Relaxed structures from a DFT study of Ga on In's site in In3AlAs4 (P-43m)

They can include metastable forms and reference structures, such as a clean host or a free molecule. Learned potentials proposed many of the starting structures, and made any amorphous part.

A periodic cell (Al6As24GaIn17), relaxed in r2SCAN+rVV10:
48
Lattice="-5.9727 -5.9727 5.9727 -5.9727 5.9727 5.9727 -5.9727 0 -11.9455" pbc="T T T"
In -8.944 0.026 -8.961
As -7.337 1.52 -7.498
As -10.535 4.56 -7.38
In -8.992 -2.992 -5.966
Al -5.977 0.028 -6.021
In -8.95 2.983 -6
Al -11.963 -5.943 -5.941
Al -11.949 -0.045 -5.945
As -7.407 -1.415 -4.585
As -10.511 1.424 -4.561
As -4.556 1.431 -4.552
As -10.601 -4.455 -4.465
As -13.311 -1.526 -4.461
Ga -11.954 -2.99 -2.997
In -14.918 -0.039 -2.988
In -8.989 -0.037 -2.999
In -2.998 -0.001 -2.994
In -11.955 2.976 -2.997
In -5.996 2.978 -2.989
As -10.601 -1.524 -1.53
As -4.557 -1.446 -1.45
As -13.398 1.426 -1.43
As -7.429 1.402 -1.444
As -10.521 4.535 -1.442
In -8.992 -2.995 -0.042
Al -11.963 -0.044 -0.045
Al -5.985 -0.013 -0.009
In -8.966 2.973 -0.006
As -7.423 -1.451 1.406
As -13.401 -1.423 1.431
As -1.445 -1.436 1.426
As -10.524 1.389 1.395
As -4.558 1.425 1.429
As -7.412 4.527 1.433
In -11.954 2.975 2.939
In -5.972 -2.999 2.968
In -14.967 0.026 2.974
In -8.966 -0.017 2.98
In -5.983 2.975 3.009
As -7.411 -4.542 4.536
As -10.518 -1.448 4.547
As -4.542 -1.425 4.523
As -13.377 1.426 4.524
As -7.411 1.393 4.561
In -8.951 -2.991 5.99
Al -11.955 -0.012 5.966
In -8.972 2.974 5.963
As -10.506 1.399 7.401

A periodic cell (Al6As24GaIn17, charge +2), relaxed in r2SCAN+rVV10:
48
Lattice="-5.9727 -5.9727 5.9727 -5.9727 5.9727 5.9727 -5.9727 0 -11.9455" pbc="T T T"
As -6.836 1.301 -7.978
In -8.788 -2.757 -6.104
Al -5.771 -0.008 -6.09
In -9.163 3.242 -5.809
As -7.312 -1.303 -4.576
As -10.487 1.399 -4.559
As -4.508 1.449 -4.562
As -13.398 -1.379 -4.509
As -11.056 -4.652 -3.996
Ga -11.955 -2.537 -2.976
In -8.896 0.049 -2.977
In -2.985 -0.002 -2.987
In -11.948 2.962 -2.981
In -5.937 2.963 -2.966
As -10.497 -1.377 -1.459
As -4.535 -1.424 -1.436
As -13.413 1.403 -1.401
As -7.335 1.409 -1.406
As -10.412 4.38 -1.408
In -8.945 -3.008 -0.049
Al -11.919 0.033 0.004
Al -5.941 -0.028 0.029
Al -0.198 -0.005 0.116
In -8.88 2.886 0.069
As -7.412 -1.451 1.405
As -13.324 -1.411 1.44
As -7.409 4.544 1.437
As -10.5 1.402 1.461
As -4.556 1.438 1.487
In -2.953 -0.041 2.925
In -6.006 -3.005 2.97
In -8.96 -0.065 2.986
In -14.961 -0.036 3.042
In -11.914 3.015 2.95
In -6.003 3.009 3.022
As -4.589 -1.41 4.542
As -13.361 1.441 4.486
As -7.418 1.399 4.514
As -7.438 -4.522 4.563
As -10.507 -1.448 4.57
Al -11.98 -0.026 5.947
In -9.038 2.887 5.902
In -8.976 -3.006 6.021
Al -6.003 0.032 5.973
As -10.584 1.413 7.38
As -7.501 4.376 7.38
In -9.022 0.054 8.951
As -10.616 -1.297 10.542

A periodic cell (Al6As24GaIn17, charge -2), relaxed in r2SCAN+rVV10:
48
Lattice="-5.9727 -5.9727 5.9727 -5.9727 5.9727 5.9727 -5.9727 0 -11.9455" pbc="T T T"
In -8.877 0.073 -8.931
As -7.261 1.484 -7.365
Al -11.92 0.061 -5.981
In -8.869 2.989 -5.974
In -8.984 -2.966 -5.948
Al -5.973 0.007 -5.898
As -10.454 1.458 -4.56
As -13.347 4.546 -4.552
As -10.517 -4.516 -4.501
As -13.234 -1.375 -4.496
As -7.438 -1.404 -4.496
As -4.507 1.442 -4.502
Ga -12.834 -3.826 -3.823
In -6.004 -2.992 -2.987
In -14.865 0.004 -2.997
In -2.969 0.009 -2.951
In -11.939 2.966 -3.001
In -5.979 2.985 -2.966
In -9.089 -0.076 -2.883
As -10.769 -1.587 -1.584
As -16.434 -1.458 -1.458
As -4.553 -1.436 -1.42
As -7.439 1.409 -1.434
As -13.372 1.459 -1.393
As -10.534 4.544 -1.4
In -9.086 -2.875 -0.065
Al -17.833 -0.002 -0.002
Al -11.883 -0.033 -0.036
Al -6.003 0.005 0.005
In -8.952 2.994 0.01
As -7.44 -1.43 1.419
As -10.512 1.437 1.439
As -4.542 1.416 1.405
As -7.394 4.566 1.431
As -13.356 -1.384 1.475
In -5.944 2.986 2.95
In -5.97 -2.968 2.971
In -14.943 0.027 3.026
In -8.975 -0.004 3.008
As -7.352 -4.544 4.535
As -4.532 -1.398 4.517
As -7.393 1.458 4.518
As -10.509 -1.445 4.586
As -13.403 1.473 4.592
In -8.857 -2.969 6.049
Al -11.943 0.026 5.969
In -8.941 2.989 5.986
As -10.497 1.433 7.417

A periodic cell (Al12As48GaIn35), relaxed in r2SCAN+rVV10:
96
Lattice="5.9727 11.9455 5.9727 5.9727 5.9727 -11.9455 -5.9727 11.9455 -5.9727" pbc="T T T"
As 1.351 19.44 -16.403
In -0.001 14.934 -14.932
In 2.959 17.948 -14.934
As 4.554 13.357 -13.358
As 1.43 16.49 -13.374
As 4.528 25.305 -13.377
Al 0.002 17.951 -11.981
In 2.965 20.908 -11.972
Al 5.968 6.009 -11.909
In 3.008 8.965 -11.919
Al 0.004 11.946 -11.942
Al 5.975 11.915 -11.915
In 2.987 14.928 -11.946
Al 5.969 23.889 -11.945
As 1.438 13.366 -10.507
As -1.42 16.511 -10.541
As 4.545 16.492 -10.521
As 1.426 19.35 -10.523
As 4.534 22.457 -10.529
As 7.398 25.317 -10.515
As 4.619 10.435 -10.432
In 3.012 6.006 -8.959
In -0.002 8.964 -8.959
Ga 5.973 8.965 -8.958
In -2.994 11.95 -8.952
In 3.006 11.921 -8.962
In 8.935 11.921 -8.959
In -0.006 14.939 -8.962
In 5.973 14.933 -8.961
In 2.985 17.922 -8.964
In 5.975 20.908 -8.959
In 2.986 23.892 -8.965
As 4.62 7.494 -7.487
As 7.327 10.432 -7.487
As 1.421 10.524 -7.4
As -1.446 13.386 -7.389
As 4.543 13.373 -7.406
As 1.426 16.495 -7.402
As 7.4 16.494 -7.401
As 4.542 19.351 -7.402
As 10.518 19.354 -7.397
As 1.428 22.466 -7.402
As 7.412 22.461 -7.389
As 4.546 25.317 -7.402
In 2.99 2.993 -5.977
Al 0.008 5.976 -5.981
In -2.991 8.965 -5.968
In 3.006 8.963 -6.003
Al -0.009 11.95 -5.97
Al 5.97 11.914 -6.009
In 2.985 14.932 -5.976
In 8.958 14.931 -5.974
Al -0.001 17.923 -5.97
Al 5.974 17.923 -5.974
In 2.985 20.909 -5.969
In -3.012 14.936 -5.947
As 1.441 7.412 -4.561
As 4.544 10.517 -4.551
As 7.396 13.351 -4.57
As -1.445 10.532 -4.534
As 1.426 13.376 -4.546
As -1.429 16.493 -4.545
As 4.545 16.493 -4.549
As 10.514 16.493 -4.544
As 1.423 19.356 -4.536
As 7.4 19.352 -4.543
As 4.541 22.471 -4.54
In 0 2.991 -2.986
In -2.984 5.974 -2.983
In 2.988 5.976 -2.994
In -0.002 8.957 -2.987
In 5.973 8.962 -2.99
In 2.99 11.95 -2.991
In -0.001 14.935 -2.986
In 5.986 14.931 -3.004
In 2.988 17.923 -2.987
In -0.008 20.912 -2.969
As 1.43 4.549 -1.429
As 4.544 7.403 -1.431
As 1.43 10.518 -1.431
As -1.43 13.375 -1.43
As 4.553 13.381 -1.435
As 1.429 16.493 -1.428
As 7.418 16.503 -1.444
As 4.542 19.353 -1.425
As 1.416 22.485 -1.402
In 2.988 8.96 0.001
Al 0 11.946 -0.003
Al 5.975 11.95 0
In 2.993 14.936 -0.002
As 1.428 7.4 1.428
As 4.546 10.523 1.43
As 1.429 13.377 1.424
As 7.403 13.381 1.426
As 4.551 16.498 1.424
In 2.987 11.953 2.988

A periodic cell (Al6As24GaIn17), relaxed in HSE06:
48
Lattice="-5.9727 -5.9727 5.9727 -5.9727 5.9727 5.9727 -5.9727 0 -11.9455" pbc="T T T"
In -8.944 0.026 -8.961
As -7.337 1.52 -7.498
As -10.535 4.56 -7.38
In -8.992 -2.992 -5.966
Al -5.977 0.028 -6.021
In -8.95 2.983 -6
Al -11.963 -5.943 -5.941
Al -11.949 -0.045 -5.945
As -7.407 -1.415 -4.585
As -10.511 1.424 -4.561
As -4.556 1.431 -4.552
As -10.601 -4.455 -4.465
As -13.311 -1.526 -4.461
Ga -11.954 -2.99 -2.997
In -14.918 -0.039 -2.988
In -8.989 -0.037 -2.999
In -2.998 -0.001 -2.994
In -11.955 2.976 -2.997
In -5.996 2.978 -2.989
As -10.601 -1.524 -1.53
As -4.557 -1.446 -1.45
As -13.398 1.426 -1.43
As -7.429 1.402 -1.444
As -10.521 4.535 -1.442
In -8.992 -2.995 -0.042
Al -11.963 -0.044 -0.045
Al -5.985 -0.013 -0.009
In -8.966 2.973 -0.006
As -7.423 -1.451 1.406
As -13.401 -1.423 1.431
As -1.445 -1.436 1.426
As -10.524 1.389 1.395
As -4.558 1.425 1.429
As -7.412 4.527 1.433
In -11.954 2.975 2.939
In -5.972 -2.999 2.968
In -14.967 0.026 2.974
In -8.966 -0.017 2.98
In -5.983 2.975 3.009
As -7.411 -4.542 4.536
As -10.518 -1.448 4.547
As -4.542 -1.425 4.523
As -13.377 1.426 4.524
As -7.411 1.393 4.561
In -8.951 -2.991 5.99
Al -11.955 -0.012 5.966
In -8.972 2.974 5.963
As -10.506 1.399 7.401

A periodic cell (Al6As24GaIn17, charge +2), relaxed in HSE06:
48
Lattice="-5.9727 -5.9727 5.9727 -5.9727 5.9727 5.9727 -5.9727 0 -11.9455" pbc="T T T"
As -6.811 1.253 -8.014
In -8.71 -2.682 -6.182
Al -5.757 -0.008 -6.086
In -9.231 3.307 -5.743
As -7.291 -1.296 -4.565
As -4.5 1.456 -4.562
As -13.392 -1.386 -4.508
As -10.488 1.402 -4.549
As -11.088 -4.711 -3.953
Ga -11.951 -2.569 -2.979
In -8.899 0.041 -2.977
In -2.985 -0.001 -2.987
In -11.949 2.955 -2.979
In -5.943 2.958 -2.971
As -10.5 -1.383 -1.461
As -4.536 -1.432 -1.443
As -13.412 1.402 -1.412
As -7.341 1.405 -1.414
As -10.41 4.367 -1.403
In -8.943 -2.987 -0.036
Al -11.921 0.033 0.004
Al -5.94 -0.027 0.022
Al -0.214 -0.009 0.111
In -8.877 2.884 0.067
As -7.403 -1.446 1.417
As -7.408 4.536 1.444
As -13.335 -1.398 1.454
As -10.497 1.398 1.458
As -4.553 1.45 1.466
In -2.962 -0.031 2.896
In -6 -3.01 2.974
In -8.96 -0.062 2.986
In -11.912 2.997 2.954
In -6.005 2.991 3.019
In -14.953 -0.029 3.074
As -4.58 -1.395 4.527
As -7.423 1.397 4.517
As -13.365 1.452 4.506
As -7.445 -4.515 4.564
As -10.516 -1.445 4.558
In -9.042 2.885 5.905
In -8.978 -2.987 6.009
Al -11.981 -0.026 5.954
Al -6.002 0.034 5.975
As -10.578 1.409 7.388
As -7.505 4.364 7.378
In -9.02 0.043 8.95
As -10.634 -1.294 10.532

A periodic cell (Al6As24GaIn17, charge -2), relaxed in HSE06:
48
Lattice="-5.9727 -5.9727 5.9727 -5.9727 5.9727 5.9727 -5.9727 0 -11.9455" pbc="T T T"
In -8.876 0.072 -8.928
As -7.267 1.482 -7.359
In -8.974 -2.969 -5.955
Al -11.923 0.064 -5.978
In -8.878 2.984 -5.973
Al -5.982 -0.002 -5.899
As -10.499 -4.52 -4.507
As -13.239 -1.371 -4.496
As -7.449 -1.406 -4.482
As -10.456 1.45 -4.543
As -4.513 1.45 -4.52
As -13.349 4.546 -4.546
Ga -12.814 -3.82 -3.815
In -6.005 -2.981 -2.97
In -14.866 0.006 -2.996
In -2.979 0.013 -2.961
In -11.941 2.963 -2.994
In -9.096 -0.085 -2.865
As -10.791 -1.611 -1.607
As -16.434 -1.456 -1.46
As -7.446 -4.492 -1.378
As -4.548 -1.428 -1.41
As -13.36 1.442 -1.388
As -7.43 1.421 -1.45
As -10.53 4.545 -1.405
In -9.096 -2.857 -0.074
Al -17.834 0.001 0.002
Al -11.849 -0.04 -0.043
Al -6.008 0.013 0.01
In -8.953 2.99 0.004
As -7.432 -1.441 1.424
As -4.536 1.416 1.41
As -7.4 4.565 1.429
As -13.348 -1.382 1.451
As -10.516 1.452 1.454
In -5.944 2.988 2.949
In -11.945 -2.974 2.996
In -5.968 -2.97 2.984
In -14.936 0.018 3.018
In -8.972 -0.006 3
As -7.362 -4.549 4.539
As -4.53 -1.398 4.526
As -7.396 1.46 4.511
As -10.503 -1.443 4.58
Al -11.947 0.027 5.962
In -8.941 2.984 5.988
In -8.857 -2.97 6.052
As -10.505 1.433 7.418

A periodic cell (Al6As24GaIn17), relaxed in DD-RSH-CAM:
48
Lattice="-5.9727 -5.9727 5.9727 -5.9727 5.9727 5.9727 -5.9727 0 -11.9455" pbc="T T T"
In -8.944 0.026 -8.961
As -7.337 1.52 -7.498
As -10.535 4.56 -7.38
In -8.992 -2.992 -5.966
Al -5.977 0.028 -6.021
In -8.95 2.983 -6
Al -11.963 -5.943 -5.941
Al -11.949 -0.045 -5.945
As -7.407 -1.415 -4.585
As -10.511 1.424 -4.561
As -4.556 1.431 -4.552
As -10.601 -4.455 -4.465
As -13.311 -1.526 -4.461
Ga -11.954 -2.99 -2.997
In -14.918 -0.039 -2.988
In -8.989 -0.037 -2.999
In -2.998 -0.001 -2.994
In -11.955 2.976 -2.997
In -5.996 2.978 -2.989
As -10.601 -1.524 -1.53
As -4.557 -1.446 -1.45
As -13.398 1.426 -1.43
As -7.429 1.402 -1.444
As -10.521 4.535 -1.442
In -8.992 -2.995 -0.042
Al -11.963 -0.044 -0.045
Al -5.985 -0.013 -0.009
In -8.966 2.973 -0.006
As -7.423 -1.451 1.406
As -13.401 -1.423 1.431
As -1.445 -1.436 1.426
As -10.524 1.389 1.395
As -4.558 1.425 1.429
As -7.412 4.527 1.433
In -11.954 2.975 2.939
In -5.972 -2.999 2.968
In -14.967 0.026 2.974
In -8.966 -0.017 2.98
In -5.983 2.975 3.009
As -7.411 -4.542 4.536
As -10.518 -1.448 4.547
As -4.542 -1.425 4.523
As -13.377 1.426 4.524
As -7.411 1.393 4.561
In -8.951 -2.991 5.99
Al -11.955 -0.012 5.966
In -8.972 2.974 5.963
As -10.506 1.399 7.401

A periodic cell (Al6As24GaIn17, charge +2), relaxed in DD-RSH-CAM:
48
Lattice="-5.9727 -5.9727 5.9727 -5.9727 5.9727 5.9727 -5.9727 0 -11.9455" pbc="T T T"
As -6.83 1.283 -7.991
In -8.768 -2.735 -6.118
Al -5.766 -0.007 -6.093
In -9.18 3.259 -5.798
As -7.301 -1.294 -4.574
As -10.485 1.4 -4.559
As -4.513 1.449 -4.563
As -13.398 -1.378 -4.516
As -11.066 -4.681 -3.978
Ga -11.952 -2.544 -2.978
In -8.895 0.046 -2.977
In -2.985 0.002 -2.988
In -11.95 2.954 -2.979
In -5.941 2.962 -2.966
As -10.495 -1.375 -1.451
As -4.537 -1.426 -1.44
As -13.417 1.401 -1.399
As -7.333 1.403 -1.407
As -10.415 4.377 -1.411
In -8.944 -3.004 -0.043
Al -11.919 0.035 0.004
Al -5.938 -0.029 0.027
Al -0.203 -0.006 0.116
In -8.879 2.887 0.064
As -13.324 -1.407 1.438
As -7.408 -1.447 1.406
As -7.407 4.542 1.442
As -10.5 1.402 1.457
As -4.558 1.439 1.48
In -2.959 -0.039 2.919
In -11.916 3.011 2.95
In -6.003 -3.005 2.97
In -8.961 -0.063 2.986
In -6.001 3.004 3.022
In -14.952 -0.036 3.051
As -4.59 -1.404 4.543
As -13.358 1.443 4.494
As -7.418 1.398 4.517
As -7.435 -4.521 4.563
As -10.512 -1.445 4.568
In -9.039 2.888 5.906
In -8.978 -3.002 6.016
Al -11.982 -0.028 5.95
Al -6.003 0.036 5.975
As -10.586 1.408 7.381
As -7.499 4.374 7.382
In -9.022 0.05 8.95
As -10.626 -1.291 10.539

A periodic cell (Al6As24GaIn17, charge -2), relaxed in DD-RSH-CAM:
48
Lattice="-5.9727 -5.9727 5.9727 -5.9727 5.9727 5.9727 -5.9727 0 -11.9455" pbc="T T T"
In -8.873 0.078 -8.927
As -7.255 1.486 -7.355
In -8.973 -2.965 -5.956
Al -11.919 0.065 -5.978
In -8.876 2.988 -5.974
Al -5.979 -0.002 -5.897
As -10.496 -4.517 -4.504
As -13.228 -1.367 -4.492
As -7.449 -1.398 -4.482
As -10.451 1.447 -4.546
As -4.513 1.45 -4.523
As -13.346 4.551 -4.547
Ga -12.803 -3.809 -3.806
In -6.006 -2.98 -2.971
In -14.865 0.006 -2.993
In -2.98 0.012 -2.959
In -11.942 2.959 -2.996
In -9.105 -0.094 -2.858
As -10.82 -1.63 -1.627
As -16.439 -1.454 -1.457
As -7.43 1.416 -1.451
As -7.446 -4.489 -1.373
As -4.552 -1.427 -1.406
As -13.356 1.438 -1.382
As -10.536 4.544 -1.403
In -9.106 -2.85 -0.082
Al -11.843 -0.048 -0.051
Al -17.831 0.004 0.006
Al -6.012 0.012 0.009
In -8.953 2.99 0.004
As -13.344 -1.375 1.447
As -7.433 -1.442 1.419
As -10.521 1.447 1.448
As -4.54 1.411 1.404
As -7.397 4.569 1.426
In -5.944 2.986 2.948
In -11.946 -2.973 2.994
In -5.968 -2.972 2.983
In -14.934 0.016 3.023
In -8.973 -0.007 3
As -7.358 -4.552 4.544
As -4.532 -1.394 4.525
As -7.393 1.456 4.515
As -10.505 -1.443 4.585
Al -11.948 0.028 5.96
In -8.94 2.984 5.99
In -8.854 -2.969 6.056
As -10.507 1.427 7.416
